Relaxed surfaces of BaIn2O4 (Pnma)

Miller indices refer to the conventional cell with roughly a = 10.1 Å, b = 3.3 Å, c = 11.8 Å. A slab's termination, or an adsorbate's site, needn't be the most stable one. Unless it was free, the lattice is the bulk crystal's, which may come from another functional.

A (213) slab (20 Ba, 40 In and 80 O atoms), relaxed in r2SCAN:
140
Lattice="12.1442 0 0 5.4712 14.4242 0 0 0 26.8672" pbc="T T F"
O 15.562 14.251 7.843
Ba 6.721 11.643 8.159
Ba 3.994 4.209 8.275
O 5.193 9.288 8.277
O 13.579 7.707 8.408
In 11.08 12.62 8.506
O 9.022 12.676 8.473
In 3.255 8.562 8.552
O 8.375 9.7 8.614
In 15.057 12.483 8.64
O 3.35 1.91 8.712
O 11.972 2.309 8.845
Ba 10.983 8.185 8.782
Ba 8.197 1.418 8.911
O 5.769 6.307 8.899
O 8.613 6.701 8.864
In 6.974 8.111 8.88
O 5.875 0.069 9.005
O 14.614 10.515 8.987
O 6.339 3.264 9.204
O 13.499 4.844 9.307
In 7.519 4.964 9.308
In 11.6 0.424 9.446
O 11.31 10.814 9.355
In 11.453 4.167 9.608
In 3.597 0.178 9.726
O 9.313 3.77 9.836
O 16.745 12.723 9.877
O 13.647 12.889 10.147
In 9.177 10.956 10.207
In 13.552 6.669 10.37
O 1.418 0.053 10.521
O 3.424 7.695 10.511
O 11.392 6.146 10.573
Ba 2.027 2.824 10.671
In 13.152 10.783 10.678
Ba 4.749 10.29 10.834
O 7.129 11.161 10.805
O 10.138 0.787 10.992
O 4.041 4.631 11.048
In 5.18 6.496 11.042
O 6.625 8.18 11.005
O 12.693 8.77 11.205
O 9.369 12.897 11.207
In 5.701 3.187 11.34
O 6.889 5.13 11.352
O 4.413 1.429 11.503
Ba 9.051 6.773 11.528
O 11.64 3.411 11.632
Ba 11.834 14.043 11.634
O 9.483 9.463 11.708
In 9.508 2.799 11.832
In 15.349 13.231 11.755
O 7.487 2.057 12.04
In 7.221 12.945 12.011
O 14.774 11.147 12.149
O 11.952 11.348 12.438
O 13.719 5.996 12.515
In 7.423 9.495 12.524
In 11.698 5.217 12.745
In 11.356 9.259 12.874
O 5.078 12.961 12.868
Ba 12.333 1.295 12.978
Ba 14.937 8.524 13
O 9.577 4.609 13.054
In 3.377 4.854 13.221
O 4.756 6.583 13.228
O 5.304 9.522 13.294
O 2.226 2.991 13.402
O 13.962 13.667 13.364
O 5.069 3.455 13.465
O 10.949 7.203 13.504
In 3.918 1.592 13.646
O 7.462 11.348 13.573
O 8.01 14.287 13.639
O 9.863 1.837 13.813
Ba 7.106 5.151 13.889
Ba 9.973 12.346 13.868
O 7.688 7.909 14
In 13.554 11.611 13.993
In 7.741 1.229 14.122
In 5.343 11.375 14.343
O 5.72 0.45 14.352
O 12.959 9.522 14.429
O 10.136 9.723 14.718
O 11.953 4.388 14.828
In 5.545 7.925 14.856
In 9.931 3.646 15.035
In 9.561 7.639 15.113
O 7.799 3.035 15.235
Ba 13.076 6.827 15.233
O 15.427 11.407 15.159
Ba 15.859 14.097 15.339
O 2.881 5.017 15.364
O 12.551 1.316 15.515
In 1.594 3.259 15.528
O 3.397 7.973 15.66
O 12.217 12.1 15.662
O 3.254 1.815 15.819
In 7.586 14.373 15.825
O 9.301 5.658 15.875
O 6.141 12.69 15.862
Ba 8.017 10.58 16.033
O 5.637 9.709 16.062
Ba 5.268 3.621 16.196
In 11.758 10.087 16.189
O 8.047 0.299 16.294
O 5.877 6.393 16.346
O 9.342 13.175 16.356
In 11.358 14.201 16.497
O 11.264 7.981 16.72
In 15.733 9.914 16.66
O 10.126 2.676 17.031
O 8.165 8.147 16.99
In 3.698 6.268 17.141
In 7.986 2.278 17.259
In 7.839 6.022 17.421
O 13.601 10.055 17.512
In 11.921 1.481 17.559
O 5.94 1.602 17.56
O 13.1 3.182 17.663
O 13.564 6.377 17.863
O 10.296 10.355 17.88
O 1.526 0.138 17.968
O 7.467 4.136 18.022
Ba 11.242 5.028 17.956
In 5.792 12.759 17.987
O 16.297 14.169 18.004
Ba 13.927 12.685 18.085
O 3.945 4.536 18.155
In 9.853 8.387 18.227
O 4.391 11.17 18.253
In 9.511 12.308 18.315
O 3.744 8.194 18.394
In 13.83 8.25 18.361
O 11.331 13.163 18.459
Ba 3.301 2.237 18.592
O 7.574 11.582 18.59
Ba 6.045 9.227 18.708
O 9.348 6.619 19.024

A (113) slab (20 Ba, 40 In and 80 O atoms), relaxed in r2SCAN with the first 56 atoms held:
140
Lattice="10.6893 0 0 3.1079 15.1107 0 0 0 29.2051" pbc="T T F"
In 5.357 5.25 12.215
O 4.394 0.327 12.338
O 7.364 10 12.393
In 1.454 4.925 12.56
In 11.308 8.2 12.6
O 5.397 3.125 12.768
O 8.367 12.799 12.823
In 7.405 7.875 12.945
O 7.225 5.699 13.364
In 6.481 11.766 13.446
O 10.223 1.537 13.518
O 7.08 0.493 13.603
O 3.434 13.535 13.59
Ba 2.107 0.403 13.686
O 10.257 4.535 13.701
Ba 3.756 7.939 13.71
O 2.254 3.263 13.806
O 9.472 7.876 13.816
In 2.578 11.498 13.836
In 12.255 14.752 13.786
Ba 7.97 3.201 13.912
O 1.468 6.605 13.921
Ba 9.618 10.737 13.936
O 4.645 10.647 14.019
O 11.399 12.716 14.032
O 12.191 9.603 14.104
In 8.352 14.484 14.176
O 4.5 5.44 14.258
In 4.321 3.265 14.677
O 6.466 13.452 14.799
O 6.328 8.014 14.854
In 11.107 2.94 15.021
In 10.272 6.214 15.062
O 4.361 1.14 15.229
O 7.331 10.813 15.284
In 6.369 5.89 15.407
O 6.189 3.714 15.825
In 5.445 9.781 15.907
O 12.295 14.662 15.979
O 2.398 11.549 16.051
Ba 4.179 13.528 16.147
O 9.152 13.618 16.064
O 9.221 2.55 16.162
Ba 2.72 5.953 16.172
In 11.219 12.767 16.247
O 1.218 1.278 16.267
O 8.436 5.891 16.277
In 12.231 9.513 16.298
Ba 6.934 1.216 16.373
O 11.122 4.619 16.382
Ba 8.582 8.751 16.397
O 3.609 8.661 16.481
O 10.363 10.73 16.493
O 11.155 7.617 16.565
In 7.316 12.499 16.637
O 3.464 3.455 16.719
O 7.069 1.69 7.937
Ba 4.072 4.543 8.428
O 2.308 2.438 8.639
O 1.585 5.439 8.657
Ba 10.225 7.044 8.652
Ba 11.915 14.929 8.724
In 5.385 0.843 8.794
O 9.208 4.454 8.872
O 12.145 8.619 8.922
In 11.208 3.622 9.026
In 1.627 0.482 9.095
O 4.369 6.941 9.054
O 10.342 1.646 9.168
O 3.59 13.859 9.164
O 6.798 14.884 9.209
In 7.462 3.302 9.345
O 6.703 9.246 9.299
O 5.413 2.572 9.946
In 6.3 7.272 9.858
In 2.54 6.926 10.081
O 8.52 11.937 10.078
O 6.511 5.145 10.159
O 9.492 14.847 10.295
In 12.283 10.002 10.37
In 8.336 9.91 10.504
O 8.362 7.703 10.811
Ba 4.951 10.179 10.848
In 7.458 13.621 10.902
O 1.382 0.511 11.233
Ba 3.178 2.496 11.248
O 8.1 2.458 11.222
O 11.257 3.524 11.165
O 11.322 6.586 11.192
In 3.635 13.569 11.3
In 10.165 1.645 11.377
O 3.307 5.234 11.388
Ba 9.044 5.293 11.45
O 10.454 9.894 11.406
O 2.501 11.604 11.379
Ba 10.602 12.816 11.422
O 2.622 8.592 11.515
O 12.44 14.711 11.522
O 5.63 12.668 11.615
In 6.261 1.351 11.773
O 5.569 7.456 11.855
In 3.279 1.318 17.131
O 5.39 11.467 17.213
In 10.126 1.032 17.462
In 9.296 4.313 17.528
O 5.343 6.078 17.478
O 6.402 8.809 17.741
O 6.583 14.274 17.657
In 5.299 3.924 17.888
O 5.189 1.627 18.192
In 4.33 7.842 18.342
O 8.171 0.464 18.529
O 11.997 9.565 18.518
O 8.162 11.544 18.508
O 7.407 3.978 18.601
In 10.122 10.629 18.611
O 3.388 14.416 18.641
O 2.511 6.738 18.731
In 11.206 7.523 18.677
O 11.184 12.566 18.742
Ba 1.772 4.162 18.942
O 10.067 5.732 18.996
O 9.394 8.686 19.039
In 6.265 10.6 19.002
Ba 3.155 11.25 19.024
O 2.266 1.481 19.11
O 9.93 2.561 19.121
Ba 7.618 6.714 19.162
Ba 8.854 14.177 19.327
In 5.485 14.273 19.447
In 7.844 2.238 19.672
O 4.666 9.345 19.727
In 12.239 14.114 19.663
O 4.23 3.873 19.755
O 5.386 12.281 19.968
In 4.41 1.873 20.189
O 6.411 1.473 20.836
O 6.867 15.096 20.815
Ba 0.598 1.392 21.137
O 12.807 14.858 21.394
